Relaxed structures from a DFT study of interstitial O in amorphous In-Ga-Zn oxide (In:Ga:Zn = 1:2:1)

They can include metastable forms and reference structures, such as a clean host or a free molecule. Learned potentials proposed many of the starting structures, and made any amorphous part.

A periodic cell (Ga36In18O100Zn18, charge -2), relaxed in r2SCAN:
172
Lattice="13.0226 0 0 0 13.0226 0 0 0 13.0226" pbc="T T T"
Ga 3.912 2.663 0.039
O 5.109 4.6 0.031
Zn 7.056 1.526 0.287
O 0.908 12.143 0.314
O 6.493 9.169 0.434
O 2.211 6.598 0.533
Zn 9.139 6.914 0.472
Ga 6.003 7.395 0.558
O 4.094 11.064 0.688
O 10.833 2.889 0.874
O 8.709 0.664 1.031
O 7.366 3.481 1.007
Zn 2.245 10.913 0.967
Ga 10.973 9.2 1.077
O 5.936 13.012 1.069
O 1.418 9.272 1.393
O 10.031 5.465 1.478
O 12.03 7.733 1.608
O 9.324 8.511 1.634
In 12.324 12.241 1.694
O 4.54 2.439 1.774
In 5.93 10.821 1.811
In 5.524 4.428 2.14
In 9.243 3.506 2.157
O 12.908 4.862 2.205
O 5.596 6.598 2.174
O 11.636 10.433 2.199
O 7.997 11.277 2.235
In 1.783 5.569 2.254
Ga 11.574 6.099 2.281
Zn 12.492 2.995 2.377
Zn 5.029 0.616 2.692
Ga 8.438 0.051 2.76
O 1.376 2.31 2.789
Zn 0.357 8.555 2.824
O 12.167 0.997 2.878
O 3.396 4.545 2.909
Ga 8.463 9.604 2.884
Ga 3.144 2.721 3.04
O 6.704 9.139 3.13
O 0.895 11.986 3.232
O 8.972 1.852 3.433
Ga 5.638 7.776 3.65
O 5.101 11.63 3.639
O 6.808 0.655 3.698
Ga 0.906 0.791 3.737
O 11.031 3.373 3.727
O 1.23 6.964 3.669
O 8.198 4.408 3.804
O 9.949 12.658 3.84
O 3.562 1.151 3.907
O 4.045 8.676 3.876
Ga 10.72 1.422 4.11
O 5.547 3.672 4.11
O 11.231 6.444 4.139
O 9.45 9.608 4.43
Zn 3.72 10.563 4.49
In 7.298 2.604 4.607
Zn 10.769 8.309 4.591
O 12.557 9.073 4.556
Ga 0.3 10.795 4.555
In 9.88 4.944 4.876
Ga 6.177 12.417 4.983
O 5.931 6.663 5.055
In 2.684 7.665 5.054
O 1.899 10.035 5.143
Zn 12.998 6.019 5.196
Ga 5.039 5.034 5.281
In 9.852 11.415 5.44
O 1.178 0.81 5.544
O 0.647 4.217 5.506
O 3.32 5.58 5.606
O 7.617 11.572 5.727
O 12.134 11.553 5.727
O 11.517 1.248 5.777
In 3.334 0.795 5.967
Zn 12.22 3.04 6.137
O 8.941 6.417 6.136
O 3.786 11.777 6.107
O 5.59 0.734 6.17
O 10.372 3.723 6.421
Ga 2.227 4.281 6.412
O 1.11 7.185 6.367
O 7.929 2.147 6.528
Zn 7.102 6.203 6.647
Zn 12.845 8.637 6.595
Ga 12.761 0.054 6.681
O 3.338 2.816 6.66
O 5.961 4.595 6.812
O 3.543 8.581 6.822
O 10.885 8.663 6.904
O 11.782 6.075 7.002
In 2.453 10.584 7.19
Ga 10.222 6.915 7.342
Ga 6.836 1.004 7.537
Zn 7.226 10.932 7.513
O 10.11 11.581 7.548
Ga 9.267 2.945 7.567
O 1.222 12.304 7.66
Zn 4.878 3.359 7.798
O 12.757 3.154 7.994
Ga 4.967 8.484 7.964
O 2.022 5.122 8.141
O 6.46 7.426 8.104
O 0.968 9.261 8.098
O 8.441 9.527 8.087
In 2.083 7.314 8.238
Ga 10.243 9.87 8.201
O 5.507 10.233 8.23
O 12.04 0.385 8.476
O 7.363 12.577 8.495
In 12.804 5.122 8.56
O 9.357 1.51 8.733
O 6.053 2.076 8.784
Ga 10.273 12.953 8.838
O 8.981 4.112 8.982
O 9.253 6.933 8.977
Ga 7.834 8.133 9.059
O 3.821 7.838 9.263
O 2.844 11.054 9.299
Ga 1.276 12.14 9.483
O 4.03 3.439 9.626
O 0.414 6.966 9.639
In 12.739 2.029 9.689
Ga 4.614 10.964 9.69
O 11.032 9.306 9.756
Ga 2.542 4.441 9.859
O 11.387 5.391 10.049
Ga 9.579 5.474 10.126
In 0.41 9.077 10.16
Zn 7.021 12.796 10.339
Ga 5.527 2.724 10.42
O 0.93 3.705 10.363
O 1.167 0.649 10.517
In 8.896 2.659 10.536
O 0.187 11.079 10.508
O 10.035 12.137 10.472
O 5.063 12.514 10.517
O 8.062 8.741 10.814
O 6.911 3.812 10.871
O 2.928 5.892 10.855
O 5.137 9.605 10.894
O 11.022 2.173 10.984
Ga 3.859 8.18 11.055
Ga 9.953 8.831 11.177
Ga 12.196 6.558 11.284
Zn 11.602 11.441 11.385
O 7.957 1.079 11.488
O 2.24 8.889 11.501
O 9.182 4.521 11.72
Ga 6.776 9.747 11.747
O 10.237 7.113 11.767
O 7.364 11.448 11.817
O 12.777 8.187 12.003
O 5.295 1.892 12.055
Zn 0.774 3.873 12.318
Ga 1.312 0.634 12.386
O 4.626 7.209 12.395
In 9.093 12.435 12.428
Ga 7.066 4.596 12.495
Ga 3.525 5.616 12.546
O 10.461 10.067 12.48
In 4.619 12.729 12.514
O 12.523 5.279 12.552
Ga 11.417 1.647 12.694
Zn 10.798 4.537 12.792
O 3.009 0.994 12.887
O 0.201 2.019 12.864
O 7.391 6.364 12.931
O 11.206 12.833 12.933
O 2.602 3.946 12.975
Ga 1.368 8.144 12.975

A periodic cell (Ga36In18O100Zn18, charge -2), relaxed in HSE06:
172
Lattice="13.0226 0 0 0 13.0226 0 0 0 13.0226" pbc="T T T"
Ga 3.915 2.649 0.02
O 5.12 4.599 0.041
Zn 7.076 1.521 0.283
O 0.921 12.152 0.32
O 6.474 9.172 0.435
O 2.218 6.578 0.538
Zn 9.136 6.918 0.497
Ga 6.002 7.394 0.566
O 4.104 11.081 0.705
O 10.822 2.882 0.862
O 8.712 0.62 1.022
O 7.379 3.476 1.004
Zn 2.25 10.901 0.957
Ga 10.955 9.211 1.088
O 5.937 13.019 1.066
O 1.433 9.257 1.38
O 10.04 5.462 1.482
O 12.004 7.741 1.621
O 9.311 8.529 1.65
In 12.334 12.244 1.677
O 4.52 2.437 1.758
In 5.925 10.822 1.824
In 5.494 4.425 2.133
In 9.252 3.517 2.158
O 12.921 4.877 2.205
O 5.579 6.595 2.176
O 11.637 10.451 2.182
In 1.785 5.591 2.272
Ga 11.577 6.099 2.287
O 7.968 11.276 2.281
Zn 12.49 3.005 2.381
Zn 5.046 0.626 2.698
Ga 8.439 0.049 2.76
O 1.356 2.285 2.804
Zn 0.353 8.556 2.812
O 12.146 0.985 2.867
O 3.373 4.522 2.888
Ga 8.445 9.604 2.907
Ga 3.119 2.703 3.017
O 6.69 9.128 3.125
O 0.871 11.989 3.24
O 8.973 1.858 3.405
Ga 5.624 7.774 3.649
O 6.819 0.669 3.707
O 11.023 3.377 3.709
O 1.24 6.979 3.671
O 5.111 11.633 3.652
Ga 0.857 0.784 3.757
O 8.227 4.405 3.81
O 3.59 1.177 3.911
O 4.039 8.674 3.895
O 9.919 12.678 3.88
Ga 10.715 1.431 4.103
O 5.58 3.701 4.094
O 11.229 6.44 4.143
O 9.449 9.611 4.439
Zn 3.725 10.564 4.516
In 7.319 2.617 4.59
Zn 10.774 8.314 4.594
O 12.555 9.083 4.55
Ga 0.291 10.802 4.563
In 9.887 4.949 4.882
Ga 6.198 12.421 4.978
O 5.934 6.669 5.05
In 2.678 7.672 5.062
Zn 12.994 6.018 5.216
O 1.883 10.041 5.156
Ga 5.049 5.042 5.277
In 9.837 11.412 5.448
O 1.191 0.784 5.548
O 0.652 4.221 5.522
O 3.323 5.578 5.581
O 11.559 1.26 5.743
O 7.614 11.559 5.734
O 12.12 11.556 5.726
In 3.341 0.801 5.948
O 8.951 6.41 6.144
O 3.749 11.788 6.114
O 5.581 0.7 6.177
Zn 12.215 3.052 6.166
O 10.342 3.688 6.391
Ga 2.238 4.288 6.408
O 1.106 7.197 6.364
O 7.897 2.15 6.52
Zn 7.099 6.22 6.645
Zn 12.853 8.662 6.596
Ga 12.759 0.048 6.679
O 3.332 2.812 6.661
O 5.951 4.61 6.811
O 3.539 8.587 6.819
O 10.891 8.658 6.924
O 11.772 6.054 7.012
In 2.439 10.596 7.194
Ga 10.227 6.915 7.348
Ga 6.815 1.002 7.536
Zn 7.221 10.932 7.526
Ga 9.247 2.926 7.553
O 10.11 11.574 7.55
O 1.187 12.279 7.675
Zn 4.872 3.368 7.796
O 12.716 3.192 8.026
Ga 4.964 8.489 7.957
O 2.034 5.133 8.132
O 6.462 7.444 8.102
O 0.979 9.266 8.104
O 8.439 9.528 8.107
In 2.084 7.324 8.221
Ga 10.238 9.866 8.211
O 5.493 10.234 8.232
O 12.03 0.416 8.457
O 7.349 12.585 8.495
In 12.818 5.149 8.579
O 9.349 1.503 8.725
O 6.034 2.073 8.781
Ga 10.278 12.957 8.829
O 8.98 4.088 8.97
O 9.241 6.92 8.976
Ga 7.834 8.13 9.068
O 3.821 7.823 9.24
O 2.848 11.069 9.295
Ga 1.27 12.126 9.49
O 4.048 3.477 9.629
O 0.448 6.973 9.621
In 12.743 2.037 9.683
Ga 4.607 10.939 9.705
O 11.015 9.309 9.768
Ga 2.556 4.468 9.854
O 11.385 5.457 10.037
Ga 9.58 5.445 10.088
In 0.444 9.06 10.165
O 0.953 3.708 10.346
Zn 7.02 12.784 10.345
Ga 5.535 2.741 10.414
O 1.139 0.638 10.513
In 8.907 2.652 10.531
O 0.196 11.052 10.511
O 10.056 12.153 10.467
O 5.072 12.469 10.553
O 8.059 8.725 10.824
O 6.923 3.809 10.882
O 2.958 5.909 10.859
O 5.146 9.567 10.882
O 11.033 2.181 10.978
Ga 3.867 8.125 11.035
Ga 9.943 8.836 11.189
Ga 12.157 6.575 11.322
Zn 11.604 11.42 11.378
O 7.972 1.08 11.482
O 2.267 8.87 11.493
O 9.196 4.526 11.688
Ga 6.772 9.74 11.749
O 10.257 7.147 11.823
O 7.405 11.424 11.8
O 5.294 1.894 12.036
O 12.813 8.175 11.997
Zn 0.782 3.874 12.295
Ga 1.31 0.634 12.377
O 4.633 7.197 12.404
In 9.109 12.439 12.404
Ga 7.062 4.593 12.506
O 12.514 5.263 12.537
O 10.461 10.068 12.486
In 4.621 12.732 12.528
Ga 3.535 5.605 12.551
Ga 11.425 1.649 12.686
Zn 10.787 4.532 12.791
O 3.012 0.987 12.853
O 0.206 2.02 12.852
O 2.622 3.933 12.926
O 11.217 12.841 12.924
O 7.391 6.355 12.955
Ga 1.401 8.131 12.965
